Relaxed structures from a DFT study of interstitial H in amorphous In-Ga oxide (In:Ga = 1:5)

They can include metastable forms and reference structures, such as a clean host or a free molecule. Learned potentials proposed many of the starting structures, and made any amorphous part.

A periodic cell (Ga60HIn12O108, charge +1), relaxed in r2SCAN:
181
Lattice="13.1346 0 0 0 13.1346 0 0 0 13.1346" pbc="T T T"
O 9.389 1.813 0.181
O 6.659 9.577 0.187
Ga 0.591 6.514 0.447
O 1.043 12.604 0.454
Ga 2.163 9.441 0.59
Ga 10.487 7.52 0.728
O 9.378 9.047 0.734
O 11.672 10.896 0.696
O 7.724 4.585 0.942
Ga 0.057 3.355 1.149
O 8.694 11.55 1.062
Ga 3.173 2.115 1.188
O 4.619 7.311 1.177
O 1.846 7.702 1.212
O 6.881 0.713 1.379
In 6.434 2.941 1.558
O 0.133 5.164 1.611
O 3.481 0.366 1.822
Ga 10.101 2.181 1.802
O 1.529 2.496 1.936
O 4.391 3.245 1.928
In 5.566 9.053 1.893
Ga 5.197 12.811 1.855
Ga 1.984 12.389 1.987
O 11.804 2.68 2.09
O 10.036 6.286 2.067
O 2.272 10.53 2.138
O 11.685 8.201 2.212
Ga 8.231 12.858 2.246
Ga 8.62 10.118 2.295
Ga 8.693 5.115 2.407
Ga 11.756 10.046 2.351
O 5.395 11.056 2.441
Ga 3.223 7.202 2.531
O 9.597 0.743 2.924
O 9.466 3.549 2.938
O 2.735 5.461 2.893
O 7.483 8.781 2.884
O 10.185 10.428 3.277
O 1.325 0.035 3.511
Ga 3.9 4.127 3.522
Ga 10.969 7.12 3.508
O 4.394 8.366 3.479
O 12.996 10.495 3.522
O 6.66 3.077 3.641
In 0.81 5.305 3.627
O 7.854 11.588 3.579
O 5.568 0.17 3.691
Ga 1.349 1.952 3.737
Ga 1.503 9.788 3.684
O 7.765 5.887 3.799
O 1.806 7.97 3.9
Ga 6.096 11.565 4.146
In 11.159 3.779 4.169
O 2.961 2.742 4.349
O 0.182 3.359 4.295
O 11.953 5.768 4.252
Ga 7.984 7.689 4.324
O 4.946 5.214 4.481
Ga 6.629 4.666 4.646
O 9.792 7.949 4.617
Ga 9.833 0.742 4.795
In 6.237 1.511 5.127
O 11.224 1.872 5.106
Ga 10.135 10.566 5.104
Ga 4.987 8.631 5.191
O 5.085 10.51 5.341
O 1.84 10.624 5.316
Ga 1.511 12.526 5.286
O 8.32 1.568 5.504
O 1.175 1.333 5.636
O 1.302 5.838 5.596
O 6.674 7.983 5.575
Ga 2.098 7.5 5.687
O 9.841 12.301 5.711
O 9.774 4.419 5.799
O 3.258 13.099 5.913
O 11.546 9.643 5.951
Ga 3.088 1.948 6.071
Ga 12.793 2.296 6.095
O 6.351 12.602 6.138
O 3.818 7.711 6.24
O 13.062 12.025 6.226
O 8.76 9.929 6.279
O 4.843 2.414 6.38
O 7.124 4.132 6.373
Ga 0.205 10.127 6.402
Ga 8.688 3.096 6.469
Ga 4.589 11.97 6.473
Ga 12.916 5.64 6.596
Ga 10.482 8.337 6.736
O 12.259 3.917 6.837
O 11.514 6.744 6.948
O 1.079 8.466 6.859
O 9.018 7.175 6.967
In 8.136 11.839 6.984
Ga 9.999 5.64 7.169
O 3.807 5.192 7.399
O 2.183 2.845 7.547
In 7.496 8.431 7.536
O 12.506 1.479 7.781
In 5.535 4.004 7.772
Ga 12.808 12.804 7.842
Ga 4.35 6.983 7.949
O 9.457 2.369 7.979
O 5.486 8.579 8.125
Ga 2.35 4.577 8.246
O 0.759 5.604 8.184
O 4.34 11.407 8.198
O 6.646 1.897 8.264
O 0.141 10.143 8.352
O 10.37 9.195 8.546
O 1.353 12.874 8.583
In 11.389 3.023 8.695
O 5.843 6.001 8.676
Ga 1.481 8.756 8.741
O 7.336 10.483 8.711
O 3.617 0.755 8.808
Ga 1.931 1.52 8.82
O 10.121 4.855 8.823
O 8.502 12.781 8.801
H 0.177 5.278 8.914
O 2.84 7.391 8.939
O 11.464 12.134 8.904
Ga 8.246 1.465 9.02
Ga 5.493 10.186 8.963
Ga 11.699 10.306 9.23
Ga 5.174 1.534 9.312
Ga 2.842 11.987 9.316
O 8.104 7.507 9.445
O 2.522 10.093 9.689
O 4.951 3.327 9.761
Ga 9.635 8.308 10.02
O 12.417 4.396 10.093
O 2.276 4.732 10.08
Ga 8.248 11.453 10.142
Ga 6.788 6.458 10.153
O 0.702 7.827 10.217
O 1.122 2.199 10.271
Ga 10.888 5.391 10.427
O 11.008 1.759 10.462
Ga 11.196 13.064 10.495
Ga 2.127 6.553 10.593
O 10.992 7.199 10.569
O 5.102 10.179 10.736
O 5.479 0.585 10.823
O 8.264 1.791 10.832
O 7.189 4.855 11.045
O 11.616 9.87 11.032
Ga 0.846 3.962 11.106
O 9.788 12.081 11.101
O 2.644 12.546 11.088
Ga 3.421 9.43 11.157
O 8.766 9.509 11.198
Ga 5.548 3.873 11.434
Ga 12.537 8.307 11.399
O 12.663 12.677 11.516
O 3.347 7.614 11.554
O 7.247 11.845 11.617
Ga 9.78 2.471 11.656
O 9.944 4.347 11.744
O 6.325 7.408 11.713
Ga 4.033 0.254 11.898
In 1.101 0.929 11.953
O 1.116 5.703 12.035
In 7.079 0.741 12.253
O 4.498 5.056 12.257
Ga 5.799 10.868 12.321
Ga 8.367 5.149 12.426
Ga 7.82 8.398 12.466
O 0.805 9.705 12.503
O 3.07 1.699 12.552
O 0.284 2.889 12.558
Ga 4.713 6.795 12.556
O 8.96 6.885 12.647
O 6.111 2.591 12.669
In 9.933 10.741 12.658
Ga 13.101 11.333 12.728
O 12.141 7.347 12.941
O 3.719 9.945 12.912
O 5.106 12.424 13.093

A periodic cell (Ga60HIn12O108, charge +1), relaxed in r2SCAN:
181
Lattice="13.1346 0 0 0 13.1346 0 0 0 13.1346" pbc="T T T"
O 9.406 1.822 0.205
O 6.75 9.627 0.208
Ga 0.615 6.582 0.442
O 1.062 12.676 0.476
O 11.879 10.747 0.641
Ga 10.509 7.517 0.743
O 9.446 9.058 0.729
Ga 2.337 9.49 0.715
O 7.721 4.592 0.956
O 8.83 11.573 1.041
Ga 3.181 2.149 1.184
Ga 0.068 3.41 1.151
O 4.641 7.28 1.181
O 1.866 7.761 1.239
O 6.909 0.722 1.366
In 6.443 2.941 1.563
O 0.15 5.225 1.604
Ga 10.117 2.209 1.816
In 5.571 9.073 1.844
O 3.5 0.418 1.852
O 1.536 2.537 1.937
O 4.399 3.289 1.91
Ga 5.211 12.832 1.858
Ga 1.997 12.457 2.009
O 11.81 2.747 2.094
O 10.042 6.288 2.078
O 11.73 8.161 2.225
O 2.31 10.607 2.209
Ga 8.284 12.867 2.202
Ga 8.652 10.131 2.261
Ga 8.69 5.124 2.42
Ga 11.819 10.009 2.359
O 5.42 11.077 2.431
Ga 3.254 7.2 2.545
O 9.622 0.76 2.927
O 2.741 5.471 2.899
O 7.506 8.795 2.857
O 9.459 3.559 2.958
O 10.228 10.41 3.255
O 1.313 0.071 3.528
Ga 3.915 4.141 3.525
Ga 10.971 7.116 3.525
O 4.409 8.399 3.452
O 7.888 11.592 3.531
O 6.641 3.092 3.65
In 0.812 5.321 3.626
O 13.016 10.462 3.573
O 5.599 0.183 3.689
Ga 1.358 1.983 3.741
Ga 1.546 9.813 3.732
O 7.765 5.902 3.808
O 1.838 7.991 3.913
Ga 6.133 11.576 4.13
In 11.155 3.783 4.191
O 0.189 3.375 4.301
O 11.953 5.769 4.281
Ga 7.976 7.713 4.308
O 2.976 2.757 4.351
O 4.95 5.234 4.492
O 9.788 7.947 4.626
Ga 6.632 4.68 4.657
Ga 9.829 0.756 4.8
In 6.24 1.518 5.139
O 11.234 1.871 5.106
Ga 10.134 10.589 5.082
Ga 4.979 8.655 5.171
O 5.096 10.529 5.317
Ga 1.52 12.556 5.306
O 1.861 10.659 5.354
O 8.319 1.594 5.495
O 1.288 5.851 5.595
O 6.664 8.008 5.56
O 1.191 1.357 5.65
Ga 2.096 7.505 5.697
O 9.821 12.31 5.707
O 9.754 4.421 5.805
O 11.529 9.66 5.946
O 3.277 13.121 5.91
Ga 3.092 1.968 6.08
Ga 12.799 2.305 6.097
O 6.374 12.597 6.13
O 3.82 7.732 6.229
O 13.05 12.05 6.215
O 8.767 9.929 6.279
O 4.846 2.43 6.394
O 7.117 4.147 6.391
Ga 0.188 10.146 6.386
Ga 8.674 3.099 6.495
Ga 4.603 11.974 6.464
Ga 12.879 5.656 6.57
Ga 10.441 8.361 6.711
O 12.241 3.923 6.827
O 1.067 8.482 6.846
O 11.48 6.76 6.946
O 8.986 7.197 6.986
In 8.135 11.823 7.017
Ga 9.965 5.659 7.159
O 3.783 5.22 7.388
O 2.178 2.874 7.55
In 7.444 8.447 7.531
O 12.51 1.484 7.782
In 5.511 4.037 7.767
Ga 12.803 12.804 7.844
Ga 4.331 7.01 7.948
O 9.454 2.329 7.981
O 5.447 8.604 8.143
Ga 2.322 4.614 8.235
O 0.726 5.625 8.158
O 4.345 11.433 8.191
O 6.657 1.863 8.255
O 0.122 10.161 8.325
O 10.368 9.207 8.551
O 1.347 12.899 8.577
In 11.376 3.007 8.68
O 5.817 6.022 8.675
Ga 1.477 8.784 8.722
O 7.298 10.468 8.75
O 3.598 0.782 8.816
Ga 1.912 1.547 8.817
O 10.066 4.824 8.792
O 8.522 12.746 8.835
H 0.152 5.316 8.896
O 2.818 7.401 8.929
O 11.467 12.14 8.92
Ga 8.243 1.43 9.032
Ga 5.437 10.191 9.027
Ga 11.705 10.313 9.238
Ga 5.171 1.548 9.291
Ga 2.843 12.013 9.298
O 8.044 7.515 9.434
O 2.484 10.134 9.65
O 4.96 3.341 9.744
Ga 9.566 8.317 9.966
O 12.379 4.403 10.084
O 2.241 4.768 10.069
Ga 6.73 6.483 10.17
O 0.672 7.817 10.169
Ga 8.245 11.425 10.189
O 1.103 2.226 10.27
Ga 10.806 5.321 10.402
O 11.009 1.754 10.478
O 10.89 7.14 10.51
Ga 11.21 13.06 10.518
Ga 2.14 6.596 10.598
O 5.459 0.616 10.813
O 8.256 1.768 10.845
O 4.94 10.282 10.771
O 11.704 9.824 11.035
Ga 0.823 4 11.094
O 7.167 4.889 11.058
O 9.815 12.058 11.129
O 2.64 12.539 11.094
Ga 12.377 8.107 11.225
O 8.802 9.517 11.193
Ga 3.195 9.603 11.291
Ga 5.519 3.908 11.428
O 12.699 12.666 11.516
O 3.263 7.736 11.589
O 7.2 11.835 11.619
Ga 9.767 2.448 11.671
O 9.903 4.331 11.748
O 6.311 7.478 11.709
Ga 4.021 0.276 11.887
In 1.092 0.976 11.961
O 1.096 5.752 12.025
O 4.449 5.174 12.096
In 7.034 0.734 12.247
Ga 8.343 5.163 12.44
O 1.315 9.922 12.379
Ga 5.741 10.849 12.355
O 3.064 1.725 12.55
Ga 4.668 6.895 12.523
Ga 7.841 8.421 12.466
O 0.278 2.937 12.559
O 6.088 2.628 12.667
O 8.956 6.893 12.664
In 10.078 10.709 12.656
Ga 0.143 11.324 12.682
O 12.15 7.396 12.914
O 3.959 9.886 13.074
O 5.103 12.472 13.096

A periodic cell (Ga60HIn12O108, charge +1), relaxed in HSE06:
181
Lattice="13.1346 0 0 0 13.1346 0 0 0 13.1346" pbc="T T T"
O 9.412 1.834 0.18
O 6.649 9.587 0.176
Ga 0.59 6.521 0.444
O 1.038 12.633 0.463
Ga 2.139 9.456 0.588
Ga 10.484 7.54 0.726
O 9.378 9.065 0.731
O 11.647 10.929 0.706
O 7.735 4.592 0.938
O 8.695 11.559 1.061
Ga 3.175 2.119 1.2
Ga 0.067 3.358 1.15
O 4.607 7.347 1.167
O 1.837 7.715 1.209
O 6.874 0.722 1.363
In 6.425 2.966 1.551
O 0.154 5.165 1.605
O 3.486 0.37 1.825
Ga 10.117 2.187 1.802
Ga 5.198 12.811 1.848
O 1.537 2.509 1.946
O 4.39 3.252 1.935
In 5.57 9.066 1.889
Ga 1.98 12.411 1.992
O 11.819 2.671 2.078
O 10.027 6.306 2.056
O 2.248 10.553 2.131
O 11.662 8.226 2.211
Ga 8.224 12.87 2.233
Ga 8.617 10.133 2.294
Ga 8.7 5.123 2.399
Ga 11.731 10.067 2.356
O 5.383 11.061 2.439
Ga 3.22 7.228 2.531
O 9.579 0.76 2.921
O 9.499 3.572 2.924
O 2.727 5.492 2.913
O 7.48 8.792 2.867
O 10.167 10.435 3.294
O 1.333 0.058 3.519
Ga 3.885 4.146 3.518
Ga 10.954 7.134 3.498
O 4.422 8.362 3.477
O 12.979 10.505 3.518
O 6.679 3.081 3.623
In 0.799 5.311 3.624
O 7.837 11.6 3.557
O 5.575 0.177 3.684
Ga 1.347 1.973 3.745
Ga 1.489 9.82 3.681
O 7.763 5.889 3.787
O 1.832 8.017 3.901
Ga 6.087 11.572 4.136
In 11.16 3.794 4.174
O 11.942 5.774 4.214
O 0.175 3.376 4.287
Ga 7.979 7.695 4.301
O 2.954 2.764 4.356
O 4.955 5.204 4.47
Ga 6.633 4.664 4.632
O 9.777 7.956 4.605
Ga 9.823 0.756 4.789
In 6.242 1.519 5.106
O 11.215 1.887 5.096
Ga 10.116 10.568 5.12
Ga 4.997 8.643 5.19
O 5.082 10.527 5.335
O 1.821 10.655 5.309
Ga 1.509 12.552 5.293
O 8.315 1.59 5.501
O 1.172 1.358 5.639
O 1.283 5.884 5.577
O 6.69 8.009 5.566
Ga 2.102 7.533 5.681
O 9.816 12.315 5.697
O 9.777 4.431 5.803
O 3.257 13.117 5.923
O 11.541 9.662 5.964
Ga 3.103 1.964 6.071
Ga 12.777 2.296 6.093
O 6.349 12.614 6.137
O 3.827 7.721 6.236
O 13.071 12.049 6.247
O 8.742 9.966 6.304
O 4.863 2.422 6.362
O 7.123 4.148 6.366
Ga 0.207 10.153 6.41
Ga 8.684 3.114 6.467
Ga 4.591 11.985 6.473
Ga 12.936 5.636 6.608
O 12.264 3.922 6.831
Ga 10.527 8.347 6.78
O 11.538 6.745 6.935
O 1.097 8.502 6.859
O 9.056 7.209 6.989
In 8.127 11.87 6.986
Ga 10.014 5.657 7.158
O 3.822 5.199 7.41
In 7.518 8.459 7.519
O 2.22 2.845 7.563
O 12.486 1.493 7.778
In 5.546 4.018 7.767
Ga 4.359 7 7.946
Ga 12.822 12.829 7.859
O 9.448 2.403 7.983
O 5.512 8.598 8.113
O 0.775 5.58 8.188
O 4.345 11.413 8.195
O 6.646 1.924 8.286
Ga 2.377 4.577 8.262
O 0.144 10.152 8.355
O 10.395 9.205 8.56
O 1.371 12.897 8.583
In 11.384 3.036 8.689
O 5.845 6.017 8.677
Ga 1.49 8.774 8.743
O 7.338 10.522 8.725
O 3.642 0.763 8.825
Ga 1.967 1.53 8.84
O 10.149 4.874 8.809
O 8.508 12.811 8.79
H 0.197 5.252 8.915
O 2.841 7.401 8.928
O 11.494 12.151 8.927
Ga 8.25 1.491 9.023
Ga 5.504 10.198 8.961
Ga 11.714 10.325 9.245
Ga 5.182 1.561 9.333
Ga 2.85 11.995 9.318
O 8.106 7.543 9.438
O 2.534 10.104 9.688
O 4.966 3.355 9.761
Ga 9.642 8.325 10.029
O 12.423 4.397 10.089
O 2.281 4.749 10.088
Ga 6.798 6.487 10.143
Ga 8.25 11.495 10.134
O 0.713 7.854 10.226
O 1.148 2.208 10.281
Ga 10.899 5.401 10.419
O 10.998 1.772 10.456
Ga 11.198 13.082 10.509
Ga 2.127 6.571 10.589
O 10.991 7.205 10.573
O 5.108 10.197 10.734
O 5.473 0.623 10.85
O 8.272 1.799 10.836
O 7.195 4.888 11.043
O 11.61 9.872 11.032
Ga 0.851 3.975 11.107
O 9.798 12.077 11.093
O 2.644 12.567 11.081
Ga 3.433 9.439 11.154
O 8.77 9.516 11.208
Ga 5.561 3.904 11.433
Ga 12.546 8.328 11.411
O 3.366 7.62 11.53
O 12.657 12.708 11.541
O 7.253 11.886 11.61
Ga 9.784 2.489 11.657
O 9.939 4.363 11.728
O 6.33 7.423 11.706
Ga 4.028 0.256 11.907
In 1.106 0.944 11.958
O 1.113 5.721 12.027
In 7.074 0.776 12.251
O 4.524 5.073 12.283
Ga 5.824 10.891 12.306
Ga 8.372 5.169 12.425
Ga 7.819 8.412 12.463
O 0.765 9.732 12.528
O 3.069 1.692 12.572
O 0.304 2.902 12.56
Ga 4.719 6.815 12.553
O 6.132 2.626 12.669
O 8.955 6.902 12.654
In 9.922 10.755 12.66
Ga 13.084 11.367 12.757
O 12.142 7.361 12.945
O 3.68 9.952 12.901
O 5.097 12.416 13.09

A periodic cell (Ga60HIn12O108, charge +1), relaxed in r2SCAN:
181
Lattice="13.1346 0 0 0 13.1346 0 0 0 13.1346" pbc="T T T"
O 6.612 9.579 0.145
O 9.382 1.803 0.193
Ga 0.57 6.51 0.408
O 1.051 12.62 0.461
Ga 2.137 9.436 0.586
Ga 10.473 7.553 0.698
O 9.34 9.059 0.712
O 11.669 10.93 0.729
O 7.687 4.588 0.929
O 4.595 7.209 1.126
O 8.664 11.559 1.051
Ga 3.175 2.12 1.225
Ga 0.078 3.37 1.174
O 1.833 7.689 1.196
O 6.88 0.704 1.371
In 6.441 2.918 1.592
O 0.178 5.178 1.609
O 3.484 0.37 1.84
Ga 10.115 2.158 1.813
In 5.494 9.036 1.818
Ga 5.192 12.793 1.844
O 4.393 3.29 1.921
O 1.536 2.502 1.973
O 9.998 6.294 1.988
Ga 1.975 12.41 2.003
O 11.815 2.677 2.095
O 2.222 10.536 2.128
O 11.643 8.231 2.18
Ga 8.584 10.114 2.281
Ga 8.232 12.852 2.264
Ga 8.7 5.096 2.373
Ga 11.729 10.066 2.382
O 5.34 11.034 2.421
Ga 3.182 7.173 2.521
O 7.405 8.778 2.804
O 9.606 0.727 2.945
O 9.463 3.536 2.923
O 2.692 5.457 2.963
O 10.145 10.461 3.265
O 4.377 8.332 3.429
O 1.308 0.056 3.522
Ga 3.884 4.135 3.547
Ga 10.896 7.146 3.457
O 12.957 10.434 3.601
O 7.818 11.559 3.559
O 5.581 0.149 3.679
O 6.679 3.031 3.658
In 0.743 5.378 3.705
Ga 1.494 9.785 3.69
Ga 1.341 1.981 3.773
O 7.766 5.849 3.764
O 1.788 7.963 3.909
O 11.862 5.781 4.146
Ga 6.064 11.528 4.12
In 11.161 3.782 4.16
Ga 7.927 7.671 4.218
O 0.176 3.387 4.338
O 2.98 2.73 4.363
O 4.97 5.189 4.495
O 9.695 8.034 4.478
Ga 6.651 4.633 4.637
Ga 9.879 0.697 4.826
In 6.267 1.468 5.144
O 11.233 1.884 5.146
Ga 10.028 10.43 5.105
Ga 4.985 8.595 5.151
O 5.069 10.478 5.318
O 1.844 10.655 5.3
Ga 1.512 12.553 5.293
O 8.355 1.533 5.534
O 6.664 7.913 5.523
O 1.188 1.362 5.662
O 1.255 5.865 5.681
Ga 2.075 7.504 5.706
O 9.836 12.23 5.692
O 9.84 4.4 5.821
O 3.265 13.098 5.917
O 11.508 9.607 5.971
Ga 3.115 1.946 6.087
Ga 12.806 2.339 6.139
O 6.324 12.591 6.145
O 3.814 7.694 6.209
O 13.046 12.06 6.207
O 8.617 9.964 6.274
Ga 0.173 10.171 6.341
O 4.876 2.399 6.385
O 7.178 4.119 6.36
Ga 8.742 3.077 6.478
Ga 4.574 11.935 6.466
O 1.072 8.532 6.843
O 12.36 3.944 6.98
Ga 0.025 5.623 7.039
O 9.198 7.213 6.97
Ga 10.713 8.294 6.967
In 8.126 11.879 6.992
O 11.676 6.7 7.078
Ga 10.126 5.619 7.173
O 3.846 5.18 7.438
In 7.568 8.422 7.441
O 2.256 2.832 7.591
In 5.581 4.007 7.733
O 12.534 1.474 7.808
Ga 12.812 12.797 7.85
Ga 4.367 6.994 7.923
O 9.501 2.376 8.003
O 5.553 8.565 8.055
O 6.692 1.87 8.243
O 4.337 11.361 8.189
O 0.112 10.218 8.308
Ga 2.469 4.511 8.396
O 1.034 5.634 8.52
O 10.407 9.231 8.616
O 1.366 12.86 8.579
O 5.859 5.993 8.672
Ga 1.488 8.874 8.694
O 7.344 10.504 8.732
O 3.635 0.726 8.81
Ga 1.93 1.496 8.822
In 11.437 3.024 8.757
O 10.14 4.87 8.846
O 8.529 12.793 8.818
O 2.899 7.548 8.918
Ga 5.521 10.149 8.937
O 11.46 12.167 8.931
Ga 8.289 1.475 9.036
Ga 5.209 1.495 9.259
Ga 11.729 10.362 9.286
Ga 2.869 12.005 9.33
O 8.108 7.526 9.408
O 5.003 3.301 9.722
O 2.471 10.161 9.727
Ga 9.621 8.306 10.049
Ga 6.799 6.483 10.125
O 0.648 7.961 10.139
Ga 8.246 11.452 10.143
O 12.337 4.272 10.247
O 1.148 2.214 10.27
O 2.512 4.684 10.29
Ga 1.931 6.561 10.342
Ga 10.921 5.401 10.444
O 10.977 1.75 10.496
Ga 11.185 13.074 10.53
O 10.997 7.218 10.577
O 5.071 10.129 10.706
O 5.497 0.646 10.838
O 8.237 1.849 10.845
Ga 0.835 3.979 11.101
O 7.197 4.883 11.052
Ga 3.385 9.373 11.122
O 11.615 9.925 11.081
O 9.764 12.105 11.133
O 2.657 12.597 11.097
O 8.751 9.524 11.195
Ga 5.707 3.768 11.351
H 3.655 4.878 11.369
Ga 12.538 8.35 11.407
O 3.224 7.555 11.489
O 12.669 12.697 11.531
O 7.21 11.847 11.594
Ga 9.774 2.498 11.679
O 6.272 7.389 11.693
O 9.931 4.366 11.779
Ga 4.047 0.304 11.9
O 1.003 5.771 11.923
In 1.119 0.95 11.964
O 4.453 5.036 11.981
In 7.112 0.728 12.265
Ga 5.758 10.87 12.275
Ga 8.378 5.169 12.442
Ga 4.624 6.859 12.472
Ga 7.794 8.419 12.459
O 0.787 9.721 12.507
O 3.094 1.738 12.58
O 0.363 2.904 12.592
O 8.931 6.917 12.594
O 6.125 2.599 12.691
In 9.935 10.757 12.675
Ga 13.092 11.355 12.747
O 12.13 7.383 12.933
O 3.72 9.849 12.903
O 5.077 12.412 13.082

A periodic cell (Ga60HIn12O108, charge +1), relaxed in r2SCAN:
181
Lattice="13.1346 0 0 0 13.1346 0 0 0 13.1346" pbc="T T T"
O 9.391 1.822 0.162
O 6.664 9.563 0.182
Ga 0.586 6.535 0.449
O 1.044 12.609 0.443
Ga 2.187 9.459 0.568
O 11.661 10.889 0.639
Ga 10.485 7.51 0.734
O 9.377 9.035 0.743
O 7.727 4.562 0.951
O 8.696 11.545 1.048
Ga 0.071 3.367 1.142
Ga 3.186 2.116 1.178
O 4.621 7.309 1.184
O 1.856 7.718 1.196
O 6.897 0.712 1.38
In 6.444 2.921 1.572
O 0.15 5.174 1.611
O 3.493 0.365 1.804
Ga 10.106 2.19 1.784
O 1.54 2.5 1.925
O 4.4 3.254 1.917
In 5.574 9.056 1.894
Ga 5.209 12.805 1.852
Ga 1.99 12.387 1.973
O 11.805 2.708 2.077
O 10.058 6.268 2.071
O 2.335 10.536 2.122
O 11.702 8.193 2.208
Ga 8.256 12.858 2.234
Ga 11.775 10.042 2.288
Ga 8.635 10.124 2.3
Ga 8.697 5.115 2.411
O 5.428 11.058 2.44
Ga 3.216 7.214 2.525
O 9.615 0.753 2.912
O 9.462 3.543 2.934
O 2.751 5.468 2.892
O 7.484 8.801 2.908
O 10.226 10.442 3.231
O 13.039 10.57 3.397
O 1.353 0.04 3.504
Ga 3.914 4.128 3.517
Ga 10.994 7.111 3.508
O 4.389 8.372 3.474
In 0.832 5.297 3.629
Ga 1.507 9.807 3.648
O 7.886 11.596 3.572
O 5.578 0.167 3.691
Ga 1.37 1.949 3.726
O 6.647 3.082 3.65
O 7.749 5.897 3.779
O 1.792 7.986 3.88
In 11.174 3.784 4.143
Ga 6.129 11.567 4.149
O 11.982 5.762 4.249
O 2.978 2.74 4.34
O 0.205 3.353 4.287
Ga 7.991 7.698 4.332
O 4.934 5.202 4.518
Ga 6.627 4.677 4.639
O 9.798 7.9 4.612
Ga 9.839 0.783 4.792
Ga 10.266 10.667 5.044
In 6.26 1.496 5.126
O 11.245 1.895 5.099
Ga 4.98 8.634 5.184
O 5.096 10.503 5.328
O 1.834 10.62 5.29
Ga 1.53 12.525 5.279
O 8.33 1.624 5.479
O 1.197 1.335 5.633
O 1.308 5.853 5.598
O 6.644 7.916 5.571
Ga 2.083 7.523 5.663
O 9.876 12.351 5.707
O 9.794 4.444 5.765
O 11.607 9.643 5.881
O 3.283 13.091 5.908
Ga 3.1 1.94 6.061
Ga 12.82 2.33 6.08
O 6.406 12.558 6.118
O 3.81 7.69 6.217
O 8.938 9.901 6.152
O 13.08 12.031 6.216
O 4.857 2.413 6.364
O 7.143 4.189 6.379
Ga 0.218 10.125 6.404
Ga 8.705 3.139 6.455
Ga 4.625 11.968 6.467
Ga 12.895 5.703 6.579
Ga 10.327 8.457 6.65
O 12.274 3.953 6.825
O 11.498 6.831 6.892
O 1.106 8.48 6.868
O 8.988 7.139 6.952
In 8.184 11.7 6.976
Ga 10.062 5.665 7.129
O 2.195 2.856 7.534
O 3.832 5.196 7.479
In 7.229 7.815 7.634
In 5.55 3.983 7.749
O 12.536 1.504 7.767
Ga 12.819 12.822 7.824
Ga 4.271 7.001 7.945
O 9.461 2.398 7.964
O 5.392 8.602 8.124
Ga 2.322 4.58 8.245
O 0.748 5.63 8.17
O 4.378 11.428 8.199
O 6.643 1.923 8.253
O 0.139 10.152 8.349
O 10.345 9.223 8.524
O 5.972 6.104 8.576
O 1.366 12.878 8.569
In 11.4 3.037 8.674
O 7.379 10.487 8.723
O 8.516 12.792 8.742
O 3.622 0.776 8.797
Ga 1.929 1.528 8.807
O 10.146 4.873 8.786
Ga 1.463 8.773 8.752
H 0.169 5.308 8.902
Ga 5.561 10.213 8.945
O 11.473 12.147 8.878
Ga 8.254 1.464 8.98
O 2.807 7.393 8.958
Ga 11.686 10.313 9.207
Ga 5.178 1.548 9.309
Ga 2.861 11.994 9.302
O 8.14 7.373 9.53
O 2.532 10.101 9.675
O 4.966 3.353 9.752
Ga 9.623 8.33 9.985
O 12.411 4.406 10.089
O 2.254 4.738 10.077
Ga 8.24 11.504 10.105
Ga 6.771 6.389 10.234
O 0.686 7.83 10.218
O 1.122 2.203 10.261
O 11.012 1.76 10.437
Ga 10.876 5.401 10.403
Ga 11.203 13.065 10.474
Ga 2.103 6.557 10.608
O 10.976 7.21 10.556
O 5.133 10.168 10.715
O 5.487 0.594 10.813
O 8.265 1.771 10.805
O 11.614 9.875 11.01
Ga 0.832 3.964 11.101
O 7.171 4.795 11.08
Ga 3.447 9.43 11.129
O 9.792 12.073 11.067
O 2.66 12.55 11.075
O 8.762 9.47 11.209
Ga 12.493 8.29 11.372
Ga 5.516 3.837 11.462
O 3.341 7.617 11.549
O 12.673 12.685 11.493
Ga 9.779 2.462 11.627
O 7.261 11.843 11.611
O 9.937 4.34 11.714
O 6.309 7.384 11.738
Ga 4.046 0.252 11.895
In 1.112 0.931 11.942
O 1.106 5.706 12.042
In 7.088 0.734 12.249
O 4.468 5.06 12.225
Ga 5.808 10.856 12.311
Ga 8.378 5.12 12.443
O 3.083 1.704 12.54
Ga 7.828 8.377 12.478
O 0.825 9.721 12.496
O 0.287 2.889 12.553
Ga 4.686 6.792 12.569
In 9.911 10.729 12.629
O 6.089 2.565 12.685
O 8.95 6.857 12.676
Ga 13.106 11.336 12.701
O 12.131 7.351 12.934
O 3.75 9.944 12.886
O 5.128 12.424 13.084
